Relaxed crystal structures

CsTaN2 (I-42d), relaxed in HSE06:
{"group": "I-42d", "cell": {"a": 6.209, "c": 8.839}, "sites": [["Ta", "4a", 0, 0, 0], ["Cs", "4b", 0, 0, 0.5], ["N", "8d", 0.0481, 0.25, 0.125]]}

GaAlN2 (P-4m2), relaxed in HSE06:
{"group": "P-4m2", "cell": {"a": 3.136, "c": 22.122}, "sites": [["Ga", "1a", 0, 0, 0], ["Ga", "2f", 0.5, 0.5, 0.1031], ["Ga", "2e", 0, 0, 0.2063], ["Al", "2f", 0.5, 0.5, 0.3062], ["Al", "2e", 0, 0, 0.4031], ["Al", "1c", 0.5, 0.5, 0.5], ["N", "2g", 0, 0.5, 0.0516], ["N", "2g", 0, 0.5, 0.8453], ["N", "2g", 0, 0.5, 0.2583], ["N", "2g", 0, 0.5, 0.6454], ["N", "2g", 0, 0.5, 0.4515]]}

GaAlN2 (P-4m2), relaxed in HSE06:
{"group": "P-4m2", "cell": {"a": 3.136, "c": 39.824}, "sites": [["Ga", "1a", 0, 0, 0], ["Ga", "2f", 0.5, 0.5, 0.0573], ["Ga", "2e", 0, 0, 0.1146], ["Ga", "2f", 0.5, 0.5, 0.1719], ["Ga", "2e", 0, 0, 0.2292], ["Al", "2f", 0.5, 0.5, 0.2847], ["Al", "2e", 0, 0, 0.3385], ["Al", "2f", 0.5, 0.5, 0.3923], ["Al", "2e", 0, 0, 0.4462], ["Al", "1c", 0.5, 0.5, 0.5], ["N", "2g", 0, 0.5, 0.0286], ["N", "2g", 0, 0.5, 0.9141], ["N", "2g", 0, 0.5, 0.1432], ["N", "2g", 0, 0.5, 0.7995], ["N", "2g", 0, 0.5, 0.2581], ["N", "2g", 0, 0.5, 0.6884], ["N", "2g", 0, 0.5, 0.3654], ["N", "2g", 0, 0.5, 0.5808], ["N", "2g", 0, 0.5, 0.4731]]}
